Relaxed structures from a DFT study of SiCl adsorbed on Ni/Si-terminated NiSi(111) precovered with 3.5 Cl per nm²

They can include metastable forms and reference structures, such as a clean host or a free molecule. Learned potentials proposed many of the starting structures, and made any amorphous part.

A slab (Cl5Ni42Si49), relaxed in rev-vdW-DF2 with the first 51 atoms held:
96
Lattice="12.2077 0 0 -3.6401 9.4845 0 0 0 25" pbc="T T F"
Si 10.925 0.632 6
Si 5.643 3.794 6
Si 0.36 6.955 6
Ni 10.224 2.833 6.214
Ni 4.942 5.995 6.214
Ni -0.341 9.156 6.214
Si 5.426 0.475 6.349
Si 0.144 3.637 6.349
Si 7.069 6.798 6.349
Si 1.746 1.488 6.425
Si 8.671 4.65 6.425
Si 3.389 7.811 6.425
Ni 3.874 2.291 6.56
Ni -1.409 5.453 6.56
Ni 5.516 8.614 6.56
Si 8.455 1.331 6.774
Si 3.172 4.492 6.774
Si -2.11 7.654 6.774
Ni 6.365 2.25 7.511
Ni 1.083 5.412 7.511
Ni 8.008 8.573 7.511
Ni -0.119 1.743 7.78
Ni 6.806 4.905 7.78
Ni 1.523 8.066 7.78
Si 9.998 2.662 8.517
Si 4.716 5.824 8.517
Si -0.567 8.985 8.517
Ni 2.372 1.702 8.731
Ni 9.297 4.863 8.731
Ni 4.015 8.025 8.731
Si 6.102 0.357 8.942
Si 4.499 2.505 8.866
Si 0.82 3.518 8.942
Si -0.783 5.667 8.866
Si 7.745 6.68 8.942
Si 6.142 8.828 8.866
Ni 8.229 1.16 9.077
Ni 2.947 4.321 9.077
Ni -2.336 7.483 9.077
Si 0.603 0.2 9.291
Si 7.528 3.361 9.291
Si 2.246 6.522 9.291
Ni 10.721 1.119 10.028
Ni 5.438 4.28 10.028
Ni 0.156 7.441 10.028
Ni 4.236 0.612 10.296
Ni -1.046 3.773 10.296
Ni 5.879 6.934 10.296
Si 2.147 1.531 11.033
Si 9.072 4.692 11.033
Si 3.789 7.854 11.033
Ni 1.44 3.741 11.236
Ni 6.69 0.573 11.35
Ni 8.351 6.88 11.264
Si 3.585 4.518 11.431
Si -1.701 7.672 11.417
Si 6.835 8.714 11.412
Si 8.859 1.348 11.456
Si 5.172 2.389 11.455
Si -0.107 5.544 11.473
Ni 0.4 0.005 11.577
Ni 7.323 3.163 11.57
Ni 2.04 6.317 11.557
Si -0.269 2.228 11.752
Si 6.595 5.375 11.76
Si 1.285 8.513 11.76
Ni 9.816 3.139 12.6
Ni -0.806 9.472 12.588
Ni 4.412 6.258 12.745
Ni 4.958 8.885 12.749
Ni -2.001 5.764 12.836
Ni 3.322 2.637 12.864
Si 1.292 3.446 13.644
Ni 7.412 8.826 13.626
Si 6.5 0.065 13.688
Ni 5.869 2.47 13.688
Ni 0.448 5.689 13.698
Si 8.175 6.605 13.652
Si 7.959 3.652 13.809
Ni -0.438 1.867 13.928
Ni 6.353 5.129 13.938
Si 2.5 6.579 13.894
Si 0.953 0.061 13.956
Si 9.645 1.138 14.011
Si -1.135 7.528 14.009
Ni 1.016 8.227 13.952
Si 4.286 4.23 14.165
Si 4.128 1.005 14.253
Si -1.087 4.101 14.277
Si 5.794 7.363 14.286
Si 7.609 1.631 15.111
Cl 3.688 4.423 16.181
Cl 3.648 0.915 16.285
Cl 10.554 4.167 16.29
Cl 5.341 7.591 16.309
Cl 7.385 1.643 17.152

A slab (Cl5Ni42Si49), relaxed in rev-vdW-DF2 with the first 51 atoms held:
96
Lattice="12.2077 0 0 -3.6401 9.4845 0 0 0 25" pbc="T T F"
Si 10.925 0.632 6
Si 5.643 3.794 6
Si 0.36 6.955 6
Ni 10.224 2.833 6.214
Ni 4.942 5.995 6.214
Ni -0.341 9.156 6.214
Si 5.426 0.475 6.349
Si 0.144 3.637 6.349
Si 7.069 6.798 6.349
Si 1.746 1.488 6.425
Si 8.671 4.65 6.425
Si 3.389 7.811 6.425
Ni 3.874 2.291 6.56
Ni -1.409 5.453 6.56
Ni 5.516 8.614 6.56
Si 8.455 1.331 6.774
Si 3.172 4.492 6.774
Si -2.11 7.654 6.774
Ni 6.365 2.25 7.511
Ni 1.083 5.412 7.511
Ni 8.008 8.573 7.511
Ni -0.119 1.743 7.78
Ni 6.806 4.905 7.78
Ni 1.523 8.066 7.78
Si 9.998 2.662 8.517
Si 4.716 5.824 8.517
Si -0.567 8.985 8.517
Ni 2.372 1.702 8.731
Ni 9.297 4.863 8.731
Ni 4.015 8.025 8.731
Si 6.102 0.357 8.942
Si 4.499 2.505 8.866
Si 0.82 3.518 8.942
Si -0.783 5.667 8.866
Si 7.745 6.68 8.942
Si 6.142 8.828 8.866
Ni 8.229 1.16 9.077
Ni 2.947 4.321 9.077
Ni -2.336 7.483 9.077
Si 0.603 0.2 9.291
Si 7.528 3.361 9.291
Si 2.246 6.522 9.291
Ni 10.721 1.119 10.028
Ni 5.438 4.28 10.028
Ni 0.156 7.441 10.028
Ni 4.236 0.612 10.296
Ni -1.046 3.773 10.296
Ni 5.879 6.934 10.296
Si 2.147 1.531 11.033
Si 9.072 4.692 11.033
Si 3.789 7.854 11.033
Ni 6.715 0.58 11.253
Ni 1.426 3.714 11.263
Ni 8.343 6.899 11.328
Si 8.872 1.349 11.434
Si 5.158 2.387 11.442
Si 3.578 4.507 11.423
Si -0.078 5.55 11.415
Si -1.702 7.681 11.447
Ni 2.055 6.307 11.547
Si 6.825 8.71 11.469
Ni 0.398 0.008 11.574
Ni 7.317 3.165 11.581
Si -0.336 2.213 11.767
Si 6.588 5.365 11.751
Si 1.359 8.537 11.754
Ni 9.749 3.148 12.613
Ni -0.775 9.476 12.604
Ni -1.953 5.731 12.742
Ni 4.453 6.24 12.715
Ni 3.283 2.635 12.85
Ni 4.958 8.918 12.849
Si 6.558 0.247 13.647
Ni 5.749 2.469 13.645
Ni 0.509 5.686 13.64
Si 1.252 3.445 13.654
Si 8.174 6.39 13.686
Ni 7.49 8.816 13.705
Si 1.015 0.514 13.822
Ni 6.414 4.971 13.928
Si 2.565 6.607 13.862
Ni 1.116 8.265 13.94
Si 9.483 1.199 14.016
Ni -0.604 1.984 13.95
Si 7.84 3.177 13.977
Si -0.963 7.458 14.007
Si 4.265 4.238 14.146
Si 4.149 0.991 14.281
Si -1.129 4.211 14.271
Si 5.817 7.283 14.265
Si -2.978 7.983 15.123
Cl 3.633 4.432 16.151
Cl 3.611 0.928 16.299
Cl 10.538 4.336 16.288
Cl 5.405 7.445 16.301
Cl 9.052 7.985 17.169

A slab (Cl5Ni42Si49), relaxed in rev-vdW-DF2 with the first 51 atoms held:
96
Lattice="12.2077 0 0 -3.6401 9.4845 0 0 0 25" pbc="T T F"
Si 10.925 0.632 6
Si 5.643 3.794 6
Si 0.36 6.955 6
Ni 10.224 2.833 6.214
Ni 4.942 5.995 6.214
Ni -0.341 9.156 6.214
Si 5.426 0.475 6.349
Si 0.144 3.637 6.349
Si 7.069 6.798 6.349
Si 1.746 1.488 6.425
Si 8.671 4.65 6.425
Si 3.389 7.811 6.425
Ni 3.874 2.291 6.56
Ni -1.409 5.453 6.56
Ni 5.516 8.614 6.56
Si 8.455 1.331 6.774
Si 3.172 4.492 6.774
Si -2.11 7.654 6.774
Ni 6.365 2.25 7.511
Ni 1.083 5.412 7.511
Ni 8.008 8.573 7.511
Ni -0.119 1.743 7.78
Ni 6.806 4.905 7.78
Ni 1.523 8.066 7.78
Si 9.998 2.662 8.517
Si 4.716 5.824 8.517
Si -0.567 8.985 8.517
Ni 2.372 1.702 8.731
Ni 9.297 4.863 8.731
Ni 4.015 8.025 8.731
Si 6.102 0.357 8.942
Si 4.499 2.505 8.866
Si 0.82 3.518 8.942
Si -0.783 5.667 8.866
Si 7.745 6.68 8.942
Si 6.142 8.828 8.866
Ni 8.229 1.16 9.077
Ni 2.947 4.321 9.077
Ni -2.336 7.483 9.077
Si 0.603 0.2 9.291
Si 7.528 3.361 9.291
Si 2.246 6.522 9.291
Ni 10.721 1.119 10.028
Ni 5.438 4.28 10.028
Ni 0.156 7.441 10.028
Ni 4.236 0.612 10.296
Ni -1.046 3.773 10.296
Ni 5.879 6.934 10.296
Si 2.147 1.531 11.033
Si 9.072 4.692 11.033
Si 3.789 7.854 11.033
Ni 6.717 0.585 11.264
Ni 1.444 3.755 11.268
Ni 8.349 6.875 11.273
Si 3.598 4.53 11.446
Si -0.106 5.553 11.407
Si -1.708 7.676 11.415
Si 6.832 8.71 11.411
Si 8.863 1.351 11.456
Si 5.187 2.387 11.46
Ni 0.4 0.003 11.568
Ni 7.318 3.173 11.585
Ni 2.04 6.362 11.639
Si -0.272 2.224 11.75
Si 6.571 5.377 11.769
Si 1.307 8.539 11.764
Ni 9.809 3.129 12.595
Ni -0.789 9.461 12.594
Ni 4.444 6.317 12.671
Ni 3.33 2.588 12.835
Ni -1.99 5.743 12.82
Ni 4.956 8.889 12.775
Si 6.505 0.185 13.568
Ni 0.426 5.581 13.606
Si 8.189 6.578 13.647
Ni 7.437 8.804 13.612
Ni 5.848 2.5 13.733
Si 1.285 3.363 13.653
Si 7.979 3.691 13.824
Si 0.976 0.035 13.945
Ni -0.438 1.826 13.929
Si 9.651 1.116 14.016
Ni 6.333 5.125 13.953
Si -1.071 7.489 13.967
Ni 1.134 8.144 13.953
Si 4.231 4.309 14.059
Si 2.542 6.046 14.078
Si 4.143 0.961 14.258
Si -1.103 4.057 14.275
Si 5.823 7.353 14.281
Si 7.631 1.675 15.1
Cl 2.254 7.28 15.89
Cl 3.652 1.016 16.292
Cl 10.544 4.182 16.289
Cl 5.582 7.493 16.352
Cl 7.384 1.526 17.134

A slab (Cl5Ni42Si49), relaxed in rev-vdW-DF2 with the first 51 atoms held:
96
Lattice="12.2077 0 0 -3.6401 9.4845 0 0 0 25" pbc="T T F"
Si 10.925 0.632 6
Si 5.643 3.794 6
Si 0.36 6.955 6
Ni 10.224 2.833 6.214
Ni 4.942 5.995 6.214
Ni -0.341 9.156 6.214
Si 5.426 0.475 6.349
Si 0.144 3.637 6.349
Si 7.069 6.798 6.349
Si 1.746 1.488 6.425
Si 8.671 4.65 6.425
Si 3.389 7.811 6.425
Ni 3.874 2.291 6.56
Ni -1.409 5.453 6.56
Ni 5.516 8.614 6.56
Si 8.455 1.331 6.774
Si 3.172 4.492 6.774
Si -2.11 7.654 6.774
Ni 6.365 2.25 7.511
Ni 1.083 5.412 7.511
Ni 8.008 8.573 7.511
Ni -0.119 1.743 7.78
Ni 6.806 4.905 7.78
Ni 1.523 8.066 7.78
Si 9.998 2.662 8.517
Si 4.716 5.824 8.517
Si -0.567 8.985 8.517
Ni 2.372 1.702 8.731
Ni 9.297 4.863 8.731
Ni 4.015 8.025 8.731
Si 6.102 0.357 8.942
Si 4.499 2.505 8.866
Si 0.82 3.518 8.942
Si -0.783 5.667 8.866
Si 7.745 6.68 8.942
Si 6.142 8.828 8.866
Ni 8.229 1.16 9.077
Ni 2.947 4.321 9.077
Ni -2.336 7.483 9.077
Si 0.603 0.2 9.291
Si 7.528 3.361 9.291
Si 2.246 6.522 9.291
Ni 10.721 1.119 10.028
Ni 5.438 4.28 10.028
Ni 0.156 7.441 10.028
Ni 4.236 0.612 10.296
Ni -1.046 3.773 10.296
Ni 5.879 6.934 10.296
Si 2.147 1.531 11.033
Si 9.072 4.692 11.033
Si 3.789 7.854 11.033
Ni 1.454 3.737 11.181
Ni 8.369 6.915 11.235
Ni 6.701 0.579 11.264
Si 8.84 1.356 11.393
Si 5.162 2.392 11.428
Si 3.576 4.528 11.422
Si -1.694 7.707 11.434
Si 6.81 8.729 11.403
Si -0.127 5.529 11.51
Ni 0.387 0.061 11.631
Ni 7.319 3.204 11.616
Ni 2.013 6.311 11.558
Si -0.286 2.26 11.797
Si 6.612 5.397 11.755
Si 1.311 8.534 11.771
Ni 9.812 3.121 12.505
Ni 2.823 0.014 12.638
Ni 4.442 6.243 12.733
Ni 4.928 8.928 12.796
Ni 3.296 2.65 12.857
Ni -2.018 5.767 12.88
Si 1.305 3.576 13.534
Si 8.082 6.694 13.523
Si 6.53 0.212 13.624
Ni 5.766 2.469 13.625
Ni 7.332 8.835 13.631
Ni 0.445 5.717 13.752
Ni 6.506 4.959 13.918
Si 2.534 6.601 13.864
Si 9.5 1.196 13.978
Ni -0.539 1.909 13.993
Si -1.047 7.545 14.042
Ni 1.081 8.261 13.956
Si -2.725 9.263 14.036
Si 7.871 2.972 14.067
Si 4.334 4.253 14.139
Si 4.166 1.018 14.266
Si -1.128 4.105 14.314
Si 5.746 7.3 14.277
Si 8.914 4.922 14.919
Cl 0.768 1.133 15.78
Cl 3.673 4.424 16.137
Cl 4.015 0.868 16.346
Cl 5.384 7.492 16.313
Cl 8.831 5.838 16.801
